Relaxed structures from a DFT study of Be on Si's site next to interstitial O in SiC (P63mc); 4H polytype

They can include metastable forms, forms that only their symmetry keeps from distorting, and reference structures, such as a clean host or a free molecule. Many lattices were held, and may come from another functional. Learned potentials proposed many of the starting structures, and made any amorphous part.

A supercell with the defect (1 Be, 48 C, 1 O and 47 Si atoms, charge -2), relaxed in HSE06:
97
Lattice="9.2337 5.3311 0 -9.2337 5.3311 0 0 5.3311 10.0772" pbc="T T T"
Si -4.608 2.667 0.013
Si -1.541 2.655 0.022
Si 1.54 2.655 0.023
Si 4.609 2.667 0.012
Si -6.162 5.337 0.009
Si -3.08 5.321 0.007
Si 0 5.311 0.008
Si 3.08 5.322 0.007
Si 6.162 5.337 0.008
Si -1.537 7.988 0.003
Si 1.536 7.988 0.003
C 0 10.534 1.726
C -1.559 2.671 1.855
C 1.557 2.672 1.856
C -6.162 5.334 1.894
C -3.083 5.326 1.896
C 0 5.319 1.898
C 3.084 5.326 1.897
C 6.162 5.333 1.893
C -4.618 7.991 1.901
C -1.547 7.976 1.893
C 1.546 7.977 1.894
C 4.618 7.99 1.901
Be 0.001 1.682 2.163
Si -4.625 4.442 2.516
Si -1.535 4.392 2.504
Si 1.536 4.393 2.504
Si 4.626 4.442 2.516
Si -6.203 7.123 2.509
Si -3.081 7.1 2.516
Si 0 7.096 2.514
Si 3.082 7.101 2.516
Si 6.204 7.123 2.509
Si -1.496 9.787 2.482
Si 1.497 9.788 2.482
O 0 11.831 3.605
C -1.556 4.467 4.415
C 1.559 4.467 4.416
C -6.166 7.121 4.418
C -3.083 7.12 4.416
C 0.001 7.112 4.413
C 3.084 7.122 4.416
C 6.168 7.121 4.419
C -4.61 9.785 4.414
C -1.533 9.775 4.408
C 1.534 9.775 4.41
C 4.612 9.785 4.414
C 0.001 12.546 4.821
Si -3.087 5.348 5.031
Si 0 5.335 5.027
Si 3.088 5.349 5.031
Si -4.622 8.007 5.032
Si -1.537 8.011 5.032
Si 1.537 8.012 5.032
Si 4.623 8.008 5.033
Si -3.059 10.671 5.027
Si 0.001 10.701 5.036
Si 3.06 10.671 5.027
Si -7.644 8.059 5.119
Si 7.646 8.058 5.119
C -0.001 5.327 6.918
C -4.619 8.003 6.926
C -1.54 7.993 6.922
C 1.538 7.994 6.922
C 4.617 8.003 6.927
C -6.146 10.666 6.924
C -3.075 10.666 6.922
C 3.073 10.666 6.922
C 6.144 10.666 6.924
C -0.002 10.622 6.971
C -1.573 13.347 6.985
C 1.571 13.347 6.985
Si -1.546 6.22 7.55
Si 1.543 6.22 7.551
Si -6.141 8.9 7.59
Si -3.077 8.888 7.554
Si -0.002 8.872 7.581
Si 3.073 8.888 7.554
Si 6.139 8.9 7.59
Si -1.532 11.542 7.567
Si 1.529 11.543 7.567
Si -4.612 11.558 7.559
Si 4.609 11.558 7.558
Si -0.002 14.207 7.556
C -1.544 6.211 9.428
C 1.542 6.212 9.428
C -3.082 8.884 9.436
C 3.08 8.885 9.437
C -0.001 14.175 9.409
C -6.147 8.889 9.476
C -0.001 8.865 9.462
C 6.145 8.889 9.474
C -1.544 11.54 9.463
C 1.542 11.54 9.463
C -4.616 11.553 9.455
C 4.614 11.553 9.455
Si 0 15.951 10.027

A supercell with the defect (1 Be, 48 C, 1 O and 47 Si atoms, charge -2), relaxed in PBEsol:
97
Lattice="9.2337 5.3311 0 -9.2337 5.3311 0 0 5.3311 10.0772" pbc="T T T"
Si -1.541 2.654 0.022
Si 1.54 2.655 0.024
Si -6.162 5.337 0.01
Si -3.08 5.321 0.008
Si 0 5.311 0.008
Si 3.08 5.321 0.008
Si 6.162 5.337 0.009
Si -4.626 7.997 0.014
Si -1.537 7.989 0.004
Si 1.536 7.989 0.005
Si 4.626 7.998 0.014
C 0.001 10.541 1.724
C -1.552 2.668 1.858
C 1.551 2.67 1.86
C -6.162 5.335 1.896
C -3.082 5.325 1.897
C 0 5.321 1.899
C 3.083 5.326 1.898
C 6.162 5.333 1.895
C -4.62 7.99 1.902
C -1.547 7.979 1.895
C 1.546 7.98 1.895
C 4.62 7.99 1.902
Be 0.001 1.689 2.145
Si -4.624 4.442 2.516
Si -1.534 4.393 2.504
Si 1.536 4.394 2.505
Si 4.626 4.442 2.516
Si -6.204 7.123 2.51
Si -3.081 7.101 2.516
Si 0.001 7.098 2.514
Si 3.082 7.102 2.517
Si 6.205 7.122 2.51
Si -1.496 9.789 2.484
Si 1.497 9.791 2.485
O 0.001 11.828 3.592
C -1.556 4.468 4.413
C 1.559 4.469 4.414
C -6.165 7.121 4.417
C -3.084 7.121 4.415
C 0.001 7.112 4.412
C 3.085 7.123 4.416
C 6.168 7.121 4.417
C -4.61 9.786 4.414
C -1.531 9.775 4.408
C 1.534 9.775 4.41
C 4.612 9.785 4.414
C 0.001 12.545 4.815
Si -3.087 5.349 5.031
Si 0 5.335 5.026
Si 3.089 5.35 5.031
Si -4.623 8.008 5.032
Si -1.538 8.011 5.032
Si 1.538 8.011 5.032
Si 4.623 8.008 5.033
Si -3.059 10.671 5.027
Si 0.001 10.693 5.047
Si 3.059 10.671 5.027
Si -7.641 8.061 5.117
Si 7.643 8.059 5.118
C -0.001 5.326 6.917
C -4.619 8.003 6.925
C -1.541 7.993 6.921
C 1.538 7.993 6.922
C 4.617 8.002 6.926
C -6.146 10.666 6.923
C -3.075 10.666 6.922
C 3.073 10.666 6.922
C 6.144 10.665 6.923
C -0.002 10.621 6.973
C -1.573 13.345 6.985
C 1.571 13.345 6.985
Si -1.547 6.219 7.548
Si 1.543 6.22 7.549
Si -6.14 8.9 7.591
Si -3.077 8.888 7.553
Si -0.003 8.868 7.583
Si 3.073 8.888 7.554
Si 6.138 8.9 7.591
Si -1.533 11.543 7.568
Si 1.529 11.543 7.568
Si -4.613 11.558 7.559
Si 4.609 11.558 7.558
Si -0.002 14.206 7.553
C -1.545 6.211 9.426
C 1.543 6.212 9.428
C -3.081 8.884 9.436
C 3.079 8.884 9.438
C -0.001 14.174 9.408
C -6.147 8.889 9.478
C -0.001 8.864 9.463
C 6.145 8.889 9.476
C -1.544 11.54 9.464
C 1.542 11.54 9.464
C -4.617 11.552 9.455
C 4.614 11.553 9.455
Si 0 15.951 10.021

A supercell with the defect (1 Be, 48 C, 1 O and 47 Si atoms, charge -2), relaxed in RPBE:
97
Lattice="9.2337 5.3311 0 -9.2337 5.3311 0 0 5.3311 10.0772" pbc="T T T"
Si -4.607 2.667 0.014
Si -1.541 2.654 0.021
Si 1.54 2.655 0.022
Si 4.608 2.667 0.014
Si -6.162 5.337 0.01
Si -3.08 5.321 0.008
Si 0 5.31 0.008
Si 3.08 5.321 0.008
Si 6.162 5.337 0.009
Si -1.537 7.988 0.004
Si 1.536 7.989 0.005
C 0 10.54 1.723
C -1.551 2.668 1.856
C 1.55 2.67 1.858
C -6.163 5.335 1.896
C -3.083 5.325 1.897
C 0 5.32 1.899
C 3.083 5.326 1.898
C 6.162 5.333 1.895
C -4.62 7.99 1.902
C -1.547 7.978 1.895
C 1.546 7.979 1.895
C 4.62 7.99 1.902
Be 0.001 1.692 2.14
Si -4.625 4.442 2.516
Si -1.534 4.392 2.503
Si 1.536 4.393 2.504
Si 4.626 4.442 2.516
Si -6.205 7.124 2.51
Si -3.081 7.1 2.516
Si 0 7.097 2.514
Si 3.082 7.101 2.517
Si 6.206 7.122 2.509
Si -1.495 9.789 2.483
Si 1.496 9.79 2.484
O 0.001 11.833 3.591
C -1.556 4.467 4.413
C 1.559 4.468 4.413
C -6.166 7.121 4.417
C -3.084 7.121 4.415
C 0.001 7.111 4.412
C 3.084 7.122 4.416
C 6.169 7.121 4.417
C -4.609 9.785 4.414
C -1.532 9.774 4.408
C 1.534 9.774 4.41
C 4.611 9.785 4.414
C 0.001 12.548 4.826
Si -3.087 5.348 5.03
Si 0 5.335 5.026
Si 3.089 5.349 5.031
Si -4.623 8.007 5.032
Si -1.538 8.01 5.031
Si 1.538 8.01 5.032
Si 4.623 8.008 5.033
Si -3.058 10.67 5.027
Si 0.001 10.695 5.047
Si 3.059 10.67 5.027
Si -7.64 8.061 5.12
Si 7.642 8.06 5.121
C -0.001 5.326 6.917
C -4.618 8.003 6.925
C -1.54 7.993 6.921
C 1.538 7.993 6.921
C 4.616 8.002 6.926
C -6.146 10.665 6.923
C -3.075 10.666 6.922
C 3.073 10.666 6.922
C 6.144 10.665 6.923
C -0.002 10.621 6.974
C -1.574 13.346 6.988
C 1.573 13.346 6.988
Si -1.547 6.219 7.548
Si 1.544 6.22 7.549
Si -6.139 8.901 7.592
Si -3.077 8.888 7.553
Si -0.003 8.868 7.583
Si 3.073 8.888 7.554
Si 6.137 8.9 7.592
Si -1.533 11.543 7.569
Si 1.529 11.543 7.569
Si -4.612 11.558 7.559
Si 4.609 11.558 7.559
Si -0.002 14.206 7.554
C -1.545 6.211 9.426
C 1.543 6.212 9.427
C -3.081 8.884 9.436
C 3.08 8.885 9.437
C -0.001 14.174 9.408
C -6.147 8.889 9.478
C -0.001 8.864 9.462
C 6.144 8.89 9.476
C -1.544 11.54 9.465
C 1.542 11.54 9.464
C -4.617 11.553 9.455
C 4.614 11.553 9.455
Si 0 15.951 10.021

A supercell with the defect (1 Be, 48 C, 1 O and 47 Si atoms, charge -2), relaxed in r2SCAN:
97
Lattice="9.2337 5.3311 0 -9.2337 5.3311 0 0 5.3311 10.0772" pbc="T T T"
Si -1.541 2.655 0.023
Si 1.54 2.655 0.023
Si -6.162 5.336 0.009
Si -3.08 5.321 0.009
Si 0 5.31 0.01
Si 3.08 5.321 0.009
Si 6.162 5.336 0.009
Si -4.625 7.997 0.014
Si -1.537 7.986 0.005
Si 1.536 7.987 0.005
Si 4.624 7.997 0.014
C 0 10.531 1.726
C -1.556 2.672 1.855
C 1.556 2.672 1.855
C -6.163 5.334 1.891
C -3.084 5.326 1.895
C 0 5.319 1.896
C 3.083 5.326 1.895
C 6.162 5.335 1.891
C -4.618 7.991 1.899
C -1.547 7.976 1.891
C 1.547 7.976 1.891
C 4.618 7.991 1.899
Be 0 1.687 2.167
Si -4.626 4.443 2.514
Si -1.535 4.392 2.504
Si 1.534 4.392 2.504
Si 4.626 4.443 2.514
Si -6.206 7.124 2.507
Si -3.082 7.101 2.514
Si 0 7.097 2.513
Si 3.081 7.101 2.514
Si 6.205 7.124 2.507
Si -1.497 9.786 2.48
Si 1.497 9.786 2.48
O 0 11.828 3.603
C -1.557 4.469 4.415
C 1.556 4.469 4.415
C -6.169 7.123 4.417
C -3.085 7.122 4.415
C 0 7.114 4.412
C 3.084 7.122 4.415
C 6.168 7.123 4.417
C -4.611 9.787 4.413
C -1.534 9.776 4.408
C 1.534 9.776 4.408
C 4.61 9.787 4.413
C 0 12.553 4.829
Si -3.088 5.349 5.031
Si 0 5.337 5.028
Si 3.087 5.349 5.031
Si -4.623 8.008 5.032
Si -1.538 8.012 5.032
Si 1.537 8.012 5.032
Si 4.623 8.008 5.032
Si -3.059 10.671 5.027
Si 0 10.703 5.033
Si 3.058 10.671 5.027
Si -7.645 8.06 5.119
Si 7.645 8.06 5.119
C 0 5.327 6.919
C -4.618 8.003 6.926
C -1.54 7.993 6.922
C 1.539 7.993 6.922
C 4.617 8.003 6.926
C -6.145 10.666 6.924
C -3.074 10.666 6.922
C 3.073 10.666 6.922
C 6.145 10.666 6.924
C 0 10.623 6.969
C -1.573 13.347 6.986
C 1.572 13.347 6.986
Si -1.545 6.219 7.552
Si 1.544 6.219 7.552
Si -6.14 8.898 7.591
Si -3.075 8.887 7.555
Si 0 8.873 7.581
Si 3.075 8.887 7.555
Si 6.14 8.898 7.591
Si -1.53 11.541 7.569
Si 1.53 11.541 7.569
Si -4.611 11.556 7.559
Si 4.611 11.557 7.559
Si 0 14.206 7.558
C -1.543 6.21 9.429
C 1.543 6.21 9.429
C -3.082 8.883 9.437
C 3.081 8.883 9.437
C 0 14.173 9.41
C -6.147 8.888 9.475
C 0 8.865 9.461
C 6.146 8.888 9.475
C -1.543 11.538 9.463
C 1.543 11.538 9.463
C -4.615 11.552 9.455
C 4.615 11.552 9.455
Si 0 15.949 10.031
